Relaxed structures from a DFT study of the reaction PCl3(g) → PCl2* + Cl* (dissociative adsorption) at two neighbouring rebonded atoms at a step's foot (bare Si and bare Si) on otherwise H-covered Si(001)-2×1 with rebonded SB steps

They can include metastable forms and reference structures, such as a clean host or a free molecule. Learned potentials proposed many of the starting structures, and made any amorphous part.

A slab (Cl3H90PSi204), relaxed in r2SCAN+rVV10 with the first 128 atoms held:
298
Lattice="15.3748 0 0 0 30.7495 0 0 0 25" pbc="T T F"
H 1.922 0.789 6
H 5.766 0.789 6
H 9.609 0.789 6
H 13.453 0.789 6
H 1.922 3.055 6
H 5.766 3.055 6
H 9.609 3.055 6
H 13.453 3.055 6
H 1.922 4.633 6
H 5.766 4.633 6
H 9.609 4.633 6
H 13.453 4.633 6
H 1.922 6.899 6
H 5.766 6.899 6
H 9.609 6.899 6
H 13.453 6.899 6
H 1.922 8.476 6
H 5.766 8.476 6
H 9.609 8.476 6
H 13.453 8.476 6
H 1.922 10.742 6
H 5.766 10.742 6
H 9.609 10.742 6
H 13.453 10.742 6
H 1.922 12.32 6
H 5.766 12.32 6
H 9.609 12.32 6
H 13.453 12.32 6
H 1.922 14.586 6
H 5.766 14.586 6
H 9.609 14.586 6
H 13.453 14.586 6
H 1.922 16.164 6
H 5.766 16.164 6
H 9.609 16.164 6
H 13.453 16.164 6
H 1.922 18.43 6
H 5.766 18.43 6
H 9.609 18.43 6
H 13.453 18.43 6
H 1.922 20.007 6
H 5.766 20.007 6
H 9.609 20.007 6
H 13.453 20.007 6
H 1.922 22.273 6
H 5.766 22.273 6
H 9.609 22.273 6
H 13.453 22.273 6
H 1.922 23.851 6
H 5.766 23.851 6
H 9.609 23.851 6
H 13.453 23.851 6
H 1.922 26.117 6
H 5.766 26.117 6
H 9.609 26.117 6
H 13.453 26.117 6
H 1.922 27.695 6
H 5.766 27.695 6
H 9.609 27.695 6
H 13.453 27.695 6
H 1.922 29.961 6
H 5.766 29.961 6
H 9.609 29.961 6
H 13.453 29.961 6
Si 1.922 1.922 6.968
Si 5.766 1.922 6.968
Si 9.609 1.922 6.968
Si 13.453 1.922 6.968
Si 1.922 5.766 6.968
Si 5.766 5.766 6.968
Si 9.609 5.766 6.968
Si 13.453 5.766 6.968
Si 1.922 9.609 6.968
Si 5.766 9.609 6.968
Si 9.609 9.609 6.968
Si 13.453 9.609 6.968
Si 1.922 13.453 6.968
Si 5.766 13.453 6.968
Si 9.609 13.453 6.968
Si 13.453 13.453 6.968
Si 1.922 17.297 6.968
Si 5.766 17.297 6.968
Si 9.609 17.297 6.968
Si 13.453 17.297 6.968
Si 1.922 21.14 6.968
Si 5.766 21.14 6.968
Si 9.609 21.14 6.968
Si 13.453 21.14 6.968
Si 1.922 24.984 6.968
Si 5.766 24.984 6.968
Si 9.609 24.984 6.968
Si 13.453 24.984 6.968
Si 1.922 28.828 6.968
Si 5.766 28.828 6.968
Si 9.609 28.828 6.968
Si 13.453 28.828 6.968
Si 0 1.922 8.327
Si 3.844 1.922 8.327
Si 7.687 1.922 8.327
Si 11.531 1.922 8.327
Si 0 5.766 8.327
Si 3.844 5.766 8.327
Si 7.687 5.766 8.327
Si 11.531 5.766 8.327
Si 0 9.609 8.327
Si 3.844 9.609 8.327
Si 7.687 9.609 8.327
Si 11.531 9.609 8.327
Si 0 13.453 8.327
Si 3.844 13.453 8.327
Si 7.687 13.453 8.327
Si 11.531 13.453 8.327
Si 0 17.297 8.327
Si 3.844 17.297 8.327
Si 7.687 17.297 8.327
Si 11.531 17.297 8.327
Si 0 21.14 8.327
Si 3.844 21.14 8.327
Si 7.687 21.14 8.327
Si 11.531 21.14 8.327
Si 0 24.984 8.327
Si 3.844 24.984 8.327
Si 7.687 24.984 8.327
Si 11.531 24.984 8.327
Si 0 28.828 8.327
Si 3.844 28.828 8.327
Si 7.687 28.828 8.327
Si 11.531 28.828 8.327
Si 0 3.843 9.63
Si 3.843 3.843 9.63
Si 7.689 3.843 9.63
Si 11.529 3.843 9.63
Si 3.88 11.515 9.64
Si 7.646 11.532 9.601
Si 11.575 11.532 9.601
Si 15.339 11.516 9.64
Si 3.863 26.911 9.615
Si 7.668 26.911 9.615
Si 11.551 26.911 9.615
Si 15.355 26.911 9.615
Si 3.868 15.381 9.671
Si 7.662 15.383 9.67
Si 11.557 15.383 9.67
Si 15.351 15.381 9.67
Si 3.875 19.22 9.709
Si 7.653 19.221 9.709
Si 11.565 19.221 9.709
Si 15.343 19.22 9.709
Si 3.868 23.057 9.668
Si 7.662 23.058 9.668
Si 11.557 23.058 9.668
Si 15.35 23.057 9.668
Si 3.85 7.722 9.805
Si 7.676 7.709 9.777
Si 11.543 7.709 9.777
Si 15.369 7.722 9.805
Si -0.001 30.718 9.793
Si 3.845 30.718 9.793
Si 7.685 30.718 9.793
Si 11.533 30.718 9.793
Si 9.611 11.584 10.785
Si 1.922 3.842 10.944
Si 5.766 3.838 10.942
Si 9.609 3.845 10.946
Si 13.452 3.838 10.942
Si 1.922 11.492 10.876
Si 9.609 23.066 10.949
Si 1.922 26.94 10.869
Si 9.609 26.944 10.868
Si 5.795 11.554 11.019
Si 13.424 11.554 11.019
Si 1.922 15.378 10.958
Si 9.609 15.422 10.952
Si 1.922 19.219 11.006
Si 9.609 19.238 11
Si 1.922 23.057 10.952
Si 5.765 26.858 10.957
Si 13.453 26.858 10.957
Si 5.766 15.431 11.075
Si 13.453 15.431 11.075
Si 5.765 23.012 11.072
Si 13.454 23.012 11.071
Si 9.609 7.72 11.166
Si 1.922 7.754 11.242
Si 5.763 19.224 11.171
Si 13.455 19.224 11.17
Si 1.922 30.679 11.233
Si 5.764 30.657 11.242
Si 9.609 30.678 11.23
Si 13.454 30.657 11.242
Si 5.779 7.765 11.267
Si 13.44 7.765 11.266
Si 9.61 13.435 12.146
Si 1.922 13.389 12.169
Si 1.922 25.044 12.161
Si 9.609 25.05 12.16
Si 9.609 9.851 12.301
Si 1.922 17.27 12.305
Si 9.609 17.305 12.307
Si 1.922 21.169 12.303
Si 9.609 21.184 12.301
Si 5.766 24.969 12.338
Si 13.453 24.969 12.338
Si 1.922 2.008 12.428
Si 5.765 1.998 12.423
Si 9.609 2.004 12.42
Si 13.453 1.998 12.423
Si 1.922 5.672 12.433
Si 5.771 5.668 12.434
Si 9.609 5.678 12.434
Si 13.447 5.669 12.433
Si 5.769 13.476 12.35
Si 13.449 13.476 12.351
Si 1.921 9.846 12.534
Si 1.922 28.588 12.525
Si 9.609 28.592 12.523
Si 5.766 17.283 12.555
Si 13.453 17.283 12.553
Si 5.766 21.17 12.555
Si 13.453 21.17 12.554
Si 5.765 28.559 12.557
Si 13.454 28.559 12.557
Si 5.808 9.838 12.666
Si 13.408 9.837 12.666
Si 3.846 2.633 13.64
Si 7.687 2.627 13.634
Si 11.531 2.628 13.634
Si 15.372 2.633 13.64
Si 3.846 5.044 13.645
Si 7.691 5.035 13.649
Si 11.527 5.036 13.648
Si 15.372 5.044 13.645
Si 0.06 13.137 13.579
Si 3.784 13.138 13.579
Si 7.765 13.197 13.57
Si 11.454 13.196 13.572
Si 0.062 25.305 13.567
Si 3.781 25.305 13.567
Si 7.75 25.311 13.566
Si 11.469 25.312 13.566
Si 7.872 10.708 13.682
Si 11.343 10.705 13.687
Si 0.024 27.803 13.736
Si 3.82 27.803 13.736
Si 7.711 27.808 13.734
Si 11.507 27.808 13.734
Si 0.023 10.636 13.77
Si 3.819 10.637 13.77
Si 0.115 17.186 13.803
Si 3.729 17.186 13.804
Si 7.8 17.218 13.806
Si 11.419 17.22 13.802
Si 0.115 21.26 13.803
Si 3.728 21.26 13.803
Si 7.803 21.275 13.802
Si 11.415 21.276 13.801
Cl 9.603 8.02 14.703
Si 0.711 15.076 14.906
Si 3.132 15.076 14.906
Si 8.402 15.122 14.9
Si 10.818 15.125 14.898
Si 0.712 23.372 14.901
Si 3.132 23.372 14.901
Si 8.399 23.384 14.901
Si 10.82 23.384 14.901
H -0.002 2.105 15.037
H 3.845 2.105 15.037
H 7.688 2.095 15.029
H 11.53 2.095 15.029
H 3.845 5.569 15.043
H 15.373 5.569 15.042
Si 0.715 19.223 14.981
Si 3.129 19.223 14.981
Si 8.402 19.249 14.982
Si 10.817 19.249 14.981
H 7.681 5.536 15.052
H 11.537 5.538 15.051
H 0.039 28.294 15.145
H 3.805 28.294 15.145
H 7.727 28.299 15.144
H 11.492 28.299 15.144
H 0.081 10.16 15.183
H 3.76 10.161 15.183
P 9.594 10.22 15.331
Cl 9.61 12.354 16.148
H 0.226 15.076 16.319
H 3.617 15.076 16.319
H 7.899 15.087 16.303
H 11.328 15.103 16.299
H 0.227 23.37 16.314
H 3.617 23.37 16.314
H 7.913 23.38 16.313
H 11.306 23.38 16.313
H 0.221 19.221 16.39
H 3.623 19.221 16.39
H 7.907 19.245 16.391
H 11.314 19.246 16.39
Cl 9.533 9.575 17.293
